Relaxed structures from a DFT study of Ar on Ru's site at the prismatic ⟨a⟩ edge dislocation in Ru (P63/mmc)

They can include metastable forms and reference structures, such as a clean host or a free molecule. Learned potentials proposed many of the starting structures, and made any amorphous part.

The defect in the dipole's cell (ArRu647), relaxed in PBEsol with the first 420 atoms held:
648
Lattice="36.5623 0 0 1.2785 27.9945 0 0 0 8.4954" pbc="T T T"
Ru 16.396 1.511 0.001
Ru 13.59 1.647 0.001
Ru 35.95 1.571 0.001
Ru 2.203 1.706 0.001
Ru 5.069 1.844 0.001
Ru 10.767 1.772 0.001
Ru 7.897 1.909 0.001
Ru 20.654 3.629 0.001
Ru 17.89 3.741 0.001
Ru 31.65 3.666 0.001
Ru 34.426 3.784 0.001
Ru 0.657 3.914 0.001
Ru 15.121 3.865 0.001
Ru 12.313 3.998 0.001
Ru 3.474 4.056 0.001
Ru 9.509 4.143 0.001
Ru 6.395 4.243 0.001
Ru 22.066 5.915 0.001
Ru 24.777 5.869 0.001
Ru 27.488 5.876 0.001
Ru 30.207 5.932 0.001
Ru 19.352 6 0.001
Ru 32.933 6.026 0.001
Ru 16.627 6.112 0.001
Ru 35.669 6.143 0.001
Ru 13.882 6.231 0.001
Ru 1.887 6.271 0.001
Ru 4.671 6.44 0
Ru 8.126 6.424 0.002
Ru 11.076 6.373 0.001
Ru 23.445 8.224 0.001
Ru 26.122 8.202 0.002
Ru 28.802 8.229 0.001
Ru 20.774 8.295 0.001
Ru 31.477 8.304 0.001
Ru 18.115 8.397 0.001
Ru 34.137 8.417 0.001
Ru 15.479 8.521 0.001
Ru 36.764 8.554 0.001
Ru 2.775 8.739 0.001
Ru 12.884 8.674 0.001
Ru 5.314 8.927 0
Ru 10.343 8.872 0.001
Ru 7.816 8.973 0
Ru 24.787 10.545 0.002
Ru 27.44 10.544 0.001
Ru 22.142 10.601 0.001
Ru 30.089 10.6 0.002
Ru 19.509 10.702 0.001
Ru 32.725 10.705 0.001
Ru 16.89 10.828 0.001
Ru 35.343 10.842 0.001
Ru 1.378 11.002 0.001
Ru 14.286 10.968 0.001
Ru 11.699 11.111 0
Ru 3.963 11.15 0
Ru 9.12 11.232 0
Ru 6.54 11.268 0
Ru 20.863 13.015 0.002
Ru 18.256 13.143 0.001
Ru 33.964 13.14 0.001
Ru 15.657 13.281 0.001
Ru 36.562 13.297 0.001
Ru 2.6 13.446 0.001
Ru 13.059 13.422 0.001
Ru 10.453 13.534 0
Ru 5.211 13.555 0
Ru 7.834 13.588 0
Ru 17.01 15.596 0.001
Ru 1.245 15.732 0.001
Ru 14.404 15.726 0.001
Ru 3.868 15.844 0.001
Ru 11.784 15.834 0.001
Ru 6.508 15.903 0
Ru 9.151 15.898 0
Ru 15.769 18.034 0.001
Ru 2.503 18.141 0.001
Ru 13.133 18.141 0.001
Ru 5.159 18.216 0.001
Ru 7.822 18.243 0
Ru 10.483 18.217 0.001
Ru 14.523 20.439 0.001
Ru 3.776 20.514 0.001
Ru 11.845 20.524 0.001
Ru 6.469 20.566 0.001
Ru 9.158 20.57 0.001
Ru 15.982 22.708 0.001
Ru 2.343 22.786 0.001
Ru 13.249 22.813 0.001
Ru 5.077 22.868 0.001
Ru 7.804 22.904 0.001
Ru 10.526 22.884 0.001
Ru 3.651 25.136 0.001
Ru 14.694 25.067 0.001
Ru 6.417 25.216 0.001
Ru 9.171 25.229 0.001
Ru 11.925 25.176 0.001
Ru 16.175 27.292 0.001
Ru 2.173 27.36 0.001
Ru 13.38 27.418 0.001
Ru 4.981 27.483 0.001
Ru 10.567 27.534 0.001
Ru 7.786 27.562 0.001
Ru 14.957 0.839 2.125
Ru 34.579 0.771 2.125
Ru 0.827 0.902 2.125
Ru 3.659 1.037 2.125
Ru 12.157 0.965 2.125
Ru 6.496 1.134 2.125
Ru 9.307 1.102 2.125
Ru 19.245 2.928 2.125
Ru 16.472 3.05 2.125
Ru 33.07 2.978 2.125
Ru 35.86 3.106 2.125
Ru 2.108 3.243 2.125
Ru 13.678 3.187 2.125
Ru 10.872 3.315 2.124
Ru 4.968 3.399 2.125
Ru 7.934 3.515 2.124
Ru 23.413 5.112 2.125
Ru 26.134 5.093 2.125
Ru 28.861 5.13 2.125
Ru 20.689 5.183 2.125
Ru 31.595 5.213 2.125
Ru 17.957 5.288 2.125
Ru 34.339 5.323 2.125
Ru 0.541 5.446 2.125
Ru 15.217 5.404 2.125
Ru 12.43 5.527 2.125
Ru 3.346 5.568 2.125
Ru 6.318 5.638 2.125
Ru 9.603 5.611 2.124
Ru 24.779 7.427 2.125
Ru 27.469 7.432 2.125
Ru 22.092 7.472 2.125
Ru 30.161 7.484 2.125
Ru 19.414 7.556 2.125
Ru 32.845 7.577 2.125
Ru 16.748 7.666 2.125
Ru 35.508 7.695 2.125
Ru 1.57 7.84 2.125
Ru 14.112 7.795 2.125
Ru 4.108 8.04 2.125
Ru 6.596 8.019 2.122
Ru 11.534 7.96 2.124
Ru 9.025 8.075 2.125
Ru 23.453 9.779 2.125
Ru 26.115 9.755 2.125
Ru 28.778 9.782 2.125
Ru 20.803 9.855 2.125
Ru 31.433 9.858 2.125
Ru 18.169 9.961 2.125
Ru 34.069 9.974 2.125
Ru 15.552 10.085 2.125
Ru 36.681 10.11 2.125
Ru 12.957 10.219 2.124
Ru 2.706 10.267 2.124
Ru 5.28 10.43 2.124
Ru 10.38 10.374 2.124
Ru 7.823 10.495 2.124
Ru 22.152 12.162 2.125
Ru 19.533 12.269 2.125
Ru 32.691 12.267 2.125
Ru 16.926 12.399 2.125
Ru 35.298 12.409 2.125
Ru 14.328 12.541 2.125
Ru 1.331 12.571 2.125
Ru 3.927 12.704 2.124
Ru 11.735 12.678 2.124
Ru 6.529 12.803 2.124
Ru 9.135 12.777 2.124
Ru 18.28 14.714 2.125
Ru 15.679 14.852 2.125
Ru 36.534 14.86 2.125
Ru 2.579 14.997 2.124
Ru 13.073 14.981 2.124
Ru 5.198 15.096 2.124
Ru 7.83 15.126 2.124
Ru 10.457 15.081 2.124
Ru 17.046 17.167 2.125
Ru 1.212 17.295 2.125
Ru 14.427 17.294 2.125
Ru 3.847 17.399 2.124
Ru 11.796 17.395 2.124
Ru 6.497 17.454 2.124
Ru 9.149 17.451 2.124
Ru 15.822 19.598 2.125
Ru 2.46 19.695 2.125
Ru 13.163 19.7 2.124
Ru 5.136 19.769 2.124
Ru 7.815 19.795 2.124
Ru 10.493 19.772 2.124
Ru 14.585 21.995 2.125
Ru 3.73 22.066 2.125
Ru 6.45 22.121 2.124
Ru 9.16 22.127 2.124
Ru 11.872 22.081 2.124
Ru 2.289 24.333 2.125
Ru 16.049 24.255 2.125
Ru 5.052 24.422 2.124
Ru 10.537 24.442 2.125
Ru 13.284 24.367 2.125
Ru 7.796 24.463 2.124
Ru 17.544 26.485 2.125
Ru 14.748 26.611 2.125
Ru 37.363 26.559 2.125
Ru 3.606 26.682 2.125
Ru 11.949 26.733 2.125
Ru 6.4 26.777 2.125
Ru 9.174 26.795 2.124
Ru 16.396 1.511 4.249
Ru 13.59 1.647 4.249
Ru 35.95 1.571 4.249
Ru 2.203 1.706 4.249
Ru 5.069 1.844 4.248
Ru 10.767 1.772 4.249
Ru 7.897 1.909 4.248
Ru 20.654 3.629 4.249
Ru 17.89 3.741 4.249
Ru 31.65 3.666 4.249
Ru 34.426 3.784 4.249
Ru 0.657 3.914 4.249
Ru 15.121 3.864 4.249
Ru 12.313 3.998 4.249
Ru 3.474 4.056 4.248
Ru 9.509 4.143 4.249
Ru 6.395 4.243 4.249
Ru 22.066 5.915 4.249
Ru 24.777 5.869 4.249
Ru 27.488 5.876 4.249
Ru 30.207 5.932 4.249
Ru 19.352 6 4.249
Ru 32.933 6.026 4.249
Ru 16.627 6.112 4.249
Ru 35.669 6.143 4.249
Ru 13.882 6.231 4.248
Ru 1.887 6.271 4.248
Ru 4.671 6.439 4.248
Ru 8.126 6.424 4.25
Ru 11.076 6.373 4.249
Ru 23.445 8.224 4.249
Ru 26.122 8.202 4.249
Ru 28.802 8.229 4.249
Ru 20.774 8.295 4.249
Ru 31.477 8.304 4.249
Ru 18.115 8.397 4.249
Ru 34.137 8.417 4.249
Ru 15.479 8.521 4.249
Ru 36.764 8.554 4.249
Ru 2.775 8.739 4.248
Ru 12.884 8.674 4.248
Ru 5.314 8.927 4.248
Ru 10.343 8.872 4.249
Ru 7.816 8.973 4.247
Ru 24.787 10.545 4.249
Ru 27.44 10.544 4.249
Ru 22.142 10.601 4.249
Ru 30.089 10.6 4.249
Ru 19.509 10.702 4.249
Ru 32.725 10.705 4.249
Ru 16.89 10.828 4.249
Ru 35.343 10.842 4.249
Ru 1.378 11.002 4.248
Ru 14.286 10.968 4.249
Ru 11.699 11.111 4.248
Ru 3.963 11.15 4.248
Ru 9.12 11.232 4.248
Ru 6.54 11.268 4.248
Ru 20.863 13.015 4.249
Ru 18.256 13.143 4.249
Ru 33.964 13.14 4.249
Ru 15.657 13.281 4.249
Ru 36.562 13.297 4.249
Ru 2.6 13.446 4.248
Ru 13.059 13.422 4.248
Ru 10.453 13.534 4.248
Ru 5.211 13.555 4.248
Ru 7.834 13.588 4.248
Ru 17.01 15.596 4.249
Ru 1.245 15.732 4.248
Ru 14.404 15.726 4.248
Ru 3.868 15.844 4.248
Ru 11.784 15.834 4.248
Ru 6.508 15.903 4.248
Ru 9.151 15.898 4.248
Ru 15.769 18.034 4.249
Ru 2.503 18.141 4.248
Ru 13.133 18.141 4.248
Ru 5.159 18.216 4.248
Ru 7.822 18.243 4.248
Ru 10.483 18.217 4.248
Ru 14.523 20.439 4.248
Ru 3.776 20.514 4.248
Ru 11.845 20.524 4.248
Ru 6.469 20.566 4.248
Ru 9.158 20.57 4.248
Ru 15.982 22.708 4.249
Ru 2.343 22.786 4.249
Ru 13.249 22.813 4.248
Ru 5.077 22.868 4.248
Ru 7.804 22.904 4.248
Ru 10.526 22.884 4.248
Ru 3.651 25.136 4.249
Ru 14.694 25.067 4.249
Ru 6.417 25.216 4.248
Ru 9.171 25.229 4.248
Ru 11.925 25.176 4.248
Ru 16.175 27.292 4.249
Ru 2.173 27.36 4.249
Ru 13.38 27.418 4.249
Ru 4.981 27.483 4.249
Ru 10.567 27.534 4.248
Ru 7.786 27.562 4.248
Ru 14.957 0.839 6.372
Ru 34.579 0.771 6.373
Ru 0.827 0.902 6.372
Ru 3.659 1.037 6.372
Ru 12.157 0.965 6.373
Ru 6.496 1.134 6.372
Ru 9.307 1.102 6.372
Ru 19.245 2.928 6.373
Ru 16.472 3.05 6.373
Ru 33.07 2.978 6.373
Ru 35.86 3.106 6.372
Ru 2.108 3.243 6.372
Ru 13.678 3.187 6.373
Ru 10.872 3.315 6.372
Ru 4.968 3.399 6.372
Ru 7.934 3.515 6.372
Ru 23.413 5.112 6.373
Ru 26.134 5.093 6.373
Ru 28.861 5.13 6.373
Ru 20.689 5.183 6.373
Ru 31.595 5.213 6.373
Ru 17.957 5.288 6.373
Ru 34.339 5.323 6.372
Ru 0.541 5.446 6.372
Ru 15.217 5.404 6.373
Ru 12.43 5.527 6.373
Ru 3.346 5.568 6.373
Ru 6.318 5.638 6.373
Ru 9.602 5.611 6.372
Ru 24.779 7.427 6.373
Ru 27.469 7.432 6.373
Ru 22.092 7.472 6.373
Ru 30.161 7.484 6.373
Ru 19.414 7.556 6.373
Ru 32.845 7.577 6.372
Ru 16.748 7.666 6.373
Ru 35.508 7.695 6.373
Ru 1.57 7.84 6.373
Ru 14.112 7.795 6.372
Ru 4.108 8.04 6.372
Ru 6.596 8.019 6.37
Ru 11.534 7.96 6.372
Ru 9.025 8.075 6.372
Ru 23.453 9.779 6.373
Ru 26.115 9.755 6.373
Ru 28.778 9.782 6.373
Ru 20.803 9.855 6.373
Ru 31.433 9.858 6.373
Ru 18.169 9.961 6.373
Ru 34.069 9.974 6.373
Ru 15.552 10.085 6.372
Ru 36.681 10.11 6.372
Ru 12.957 10.219 6.372
Ru 2.706 10.267 6.372
Ru 5.28 10.43 6.371
Ru 10.38 10.374 6.372
Ru 7.823 10.495 6.371
Ru 22.152 12.162 6.373
Ru 19.533 12.269 6.373
Ru 32.691 12.267 6.373
Ru 16.926 12.399 6.372
Ru 35.298 12.409 6.372
Ru 14.328 12.541 6.372
Ru 1.331 12.571 6.372
Ru 3.927 12.704 6.372
Ru 11.735 12.678 6.372
Ru 6.529 12.803 6.371
Ru 9.135 12.777 6.371
Ru 18.28 14.714 6.372
Ru 15.679 14.852 6.372
Ru 36.534 14.86 6.372
Ru 2.579 14.997 6.372
Ru 13.073 14.981 6.372
Ru 5.198 15.096 6.371
Ru 7.83 15.126 6.372
Ru 10.457 15.081 6.371
Ru 17.046 17.167 6.372
Ru 1.212 17.295 6.372
Ru 14.427 17.294 6.372
Ru 3.847 17.399 6.372
Ru 11.796 17.395 6.372
Ru 6.497 17.454 6.372
Ru 9.149 17.451 6.372
Ru 15.822 19.598 6.372
Ru 2.46 19.695 6.372
Ru 13.163 19.7 6.372
Ru 5.136 19.769 6.372
Ru 7.815 19.795 6.372
Ru 10.493 19.772 6.372
Ru 14.585 21.995 6.372
Ru 3.73 22.066 6.372
Ru 6.45 22.121 6.372
Ru 9.16 22.127 6.372
Ru 11.872 22.081 6.372
Ru 2.289 24.333 6.372
Ru 16.049 24.255 6.372
Ru 5.052 24.422 6.372
Ru 10.537 24.442 6.372
Ru 13.284 24.367 6.372
Ru 7.796 24.463 6.372
Ru 17.544 26.485 6.372
Ru 14.748 26.611 6.372
Ru 37.363 26.559 6.372
Ru 3.606 26.682 6.372
Ru 11.949 26.733 6.372
Ru 6.4 26.777 6.372
Ru 9.174 26.795 6.372
Ru 24.764 1.196 0.001
Ru 27.537 1.216 0.001
Ru 21.979 1.264 0.001
Ru 30.343 1.32 0.002
Ru 19.188 1.388 0.001
Ru 33.138 1.441 0.001
Ru 23.403 3.549 0.001
Ru 26.142 3.53 0.001
Ru 28.883 3.571 0.002
Ru 23.479 12.918 0.002
Ru 26.107 12.873 0.002
Ru 28.737 12.903 0.002
Ru 31.357 12.999 0.001
Ru 24.801 15.217 0.002
Ru 27.408 15.203 0.002
Ru 22.203 15.322 0.002
Ru 30.016 15.282 0.002
Ru 32.608 15.426 0.001
Ru 19.609 15.454 0.001
Ru 35.202 15.588 0.001
Ru 26.122 17.538 0.002
Ru 23.556 17.623 0.002
Ru 28.672 17.568 0.002
Ru 31.243 17.723 0.002
Ru 20.978 17.772 0.001
Ru 18.383 17.907 0.001
Ru 33.825 17.88 0.001
Ru 36.434 18.023 0.001
Ru 27.386 19.87 0.005
Ru 22.392 20.043 0.001
Ru 24.927 19.957 0.001
Ru 29.85 19.963 0.001
Ru 19.818 20.198 0.001
Ru 32.391 20.161 0.001
Ru 17.185 20.326 0.001
Ru 35.003 20.3 0.001
Ru 1.097 20.42 0.001
Ru 24.177 22.314 0.001
Ru 30.733 22.389 0.002
Ru 21.459 22.476 0.001
Ru 18.696 22.589 0.001
Ru 33.422 22.555 0.001
Ru 36.18 22.675 0.001
Ru 25.817 24.572 0.002
Ru 29.1 24.64 0.002
Ru 23.034 24.693 0.001
Ru 20.224 24.815 0.001
Ru 31.851 24.761 0.001
Ru 17.46 24.948 0.001
Ru 34.667 24.896 0.001
Ru 37.434 25.023 0.001
Ru 27.428 26.804 0.002
Ru 24.648 26.884 0.001
Ru 21.766 27.031 0.001
Ru 30.274 26.954 0.001
Ru 33.125 27.097 0.001
Ru 18.973 27.165 0.001
Ru 35.928 27.233 0.001
Ru 26.147 0.417 2.122
Ru 23.37 0.458 2.124
Ru 28.967 0.521 2.122
Ru 20.552 0.58 2.122
Ru 31.768 0.639 2.123
Ru 17.76 0.708 2.125
Ru 22.014 2.817 2.126
Ru 24.769 2.762 2.126
Ru 27.519 2.776 2.127
Ru 30.289 2.864 2.125
Ru 24.786 12.1 2.126
Ru 27.429 12.095 2.126
Ru 30.068 12.154 2.125
Ru 26.103 14.412 2.123
Ru 28.727 14.444 2.124
Ru 23.484 14.464 2.126
Ru 31.339 14.549 2.126
Ru 20.877 14.574 2.125
Ru 33.938 14.701 2.125
Ru 27.4 16.733 2.128
Ru 24.819 16.769 2.121
Ru 29.981 16.843 2.126
Ru 22.238 16.888 2.124
Ru 19.648 17.023 2.125
Ru 32.566 16.99 2.126
Ru 35.161 17.153 2.125
Ru 26.119 19.039 2.128
Ru 23.593 19.135 2.112
Ru 28.636 19.065 2.132
Ru 21.049 19.323 2.127
Ru 31.173 19.259 2.124
Ru 33.747 19.44 2.127
Ru 18.455 19.471 2.125
Ru 36.369 19.58 2.125
Ru 22.744 21.603 2.127
Ru 32.116 21.72 2.135
Ru 20.02 21.766 2.124
Ru 17.295 21.878 2.125
Ru 34.854 21.854 2.125
Ru 1.015 21.97 2.125
Ru 24.343 23.825 2.116
Ru 30.48 23.927 2.122
Ru 21.597 24.011 2.124
Ru 18.796 24.131 2.125
Ru 33.309 24.091 2.128
Ru 36.086 24.214 2.125
Ru 26.004 26.057 2.148
Ru 23.163 26.224 2.132
Ru 28.906 26.154 2.131
Ru 31.745 26.293 2.129
Ru 20.329 26.353 2.124
Ru 34.565 26.431 2.125
Ru 29.387 21.517 2.177
Ru 27.642 23.815 2.206
Ru 25.725 21.555 2.391
Ru 24.768 1.193 4.249
Ru 27.534 1.209 4.249
Ru 21.988 1.259 4.249
Ru 30.342 1.322 4.249
Ru 19.188 1.389 4.249
Ru 33.138 1.441 4.249
Ru 26.141 3.531 4.249
Ru 23.401 3.551 4.249
Ru 28.886 3.574 4.249
Ru 23.479 12.916 4.249
Ru 26.105 12.872 4.249
Ru 28.738 12.901 4.249
Ru 31.356 13 4.249
Ru 24.8 15.221 4.25
Ru 27.408 15.193 4.25
Ru 22.2 15.316 4.249
Ru 30.013 15.289 4.25
Ru 32.607 15.424 4.249
Ru 19.609 15.453 4.249
Ru 35.202 15.588 4.249
Ru 26.114 17.495 4.249
Ru 23.554 17.622 4.25
Ru 28.66 17.56 4.25
Ru 31.238 17.724 4.249
Ru 20.977 17.771 4.249
Ru 18.384 17.906 4.249
Ru 33.823 17.883 4.249
Ru 36.433 18.023 4.248
Ru 24.906 19.869 4.248
Ru 29.833 19.937 4.249
Ru 22.401 20.039 4.25
Ru 19.817 20.204 4.249
Ru 32.38 20.156 4.249
Ru 17.184 20.326 4.249
Ru 35.001 20.302 4.249
Ru 1.097 20.42 4.249
Ru 27.715 22.342 4.249
Ru 24.162 22.364 4.249
Ru 30.654 22.419 4.248
Ru 21.447 22.469 4.248
Ru 18.694 22.59 4.249
Ru 33.43 22.557 4.249
Ru 36.177 22.676 4.249
Ru 25.953 24.415 4.249
Ru 29.037 24.624 4.249
Ru 23.031 24.698 4.249
Ru 20.232 24.816 4.248
Ru 31.847 24.757 4.249
Ru 17.458 24.949 4.249
Ru 34.663 24.899 4.249
Ru 37.436 25.023 4.249
Ru 27.437 26.841 4.249
Ru 24.617 26.886 4.249
Ru 21.763 27.038 4.248
Ru 30.303 26.974 4.249
Ru 33.121 27.1 4.249
Ru 18.974 27.163 4.249
Ru 35.929 27.232 4.249
Ru 27.332 19.978 4.254
Ru 25.716 21.551 6.107
Ru 29.392 21.516 6.32
Ru 27.641 23.816 6.29
Ru 26.147 0.417 6.376
Ru 23.37 0.458 6.374
Ru 28.967 0.521 6.376
Ru 20.552 0.58 6.375
Ru 31.767 0.639 6.375
Ru 17.76 0.708 6.373
Ru 22.014 2.818 6.372
Ru 24.769 2.762 6.372
Ru 27.519 2.776 6.372
Ru 30.289 2.864 6.373
Ru 24.786 12.1 6.373
Ru 27.429 12.095 6.373
Ru 30.068 12.154 6.373
Ru 26.103 14.412 6.376
Ru 28.727 14.443 6.375
Ru 23.484 14.464 6.372
Ru 31.339 14.549 6.372
Ru 20.878 14.574 6.374
Ru 33.938 14.701 6.372
Ru 27.4 16.733 6.372
Ru 24.819 16.769 6.378
Ru 29.98 16.843 6.374
Ru 22.238 16.887 6.375
Ru 19.648 17.023 6.373
Ru 32.566 16.99 6.372
Ru 35.161 17.153 6.372
Ru 26.119 19.037 6.372
Ru 23.594 19.135 6.386
Ru 28.635 19.065 6.369
Ru 21.049 19.323 6.371
Ru 31.173 19.259 6.375
Ru 33.747 19.44 6.371
Ru 18.455 19.471 6.372
Ru 36.369 19.58 6.372
Ru 22.743 21.604 6.37
Ru 32.116 21.72 6.363
Ru 20.02 21.766 6.374
Ru 17.295 21.878 6.373
Ru 34.854 21.854 6.373
Ru 1.015 21.97 6.372
Ru 24.343 23.827 6.38
Ru 30.48 23.927 6.377
Ru 21.597 24.011 6.373
Ru 18.796 24.131 6.372
Ru 33.31 24.091 6.37
Ru 36.085 24.214 6.373
Ru 26.004 26.057 6.35
Ru 23.162 26.224 6.365
Ru 28.905 26.153 6.368
Ru 31.745 26.293 6.369
Ru 20.329 26.354 6.373
Ru 34.565 26.431 6.373
Ar 27.355 22.334 8.485
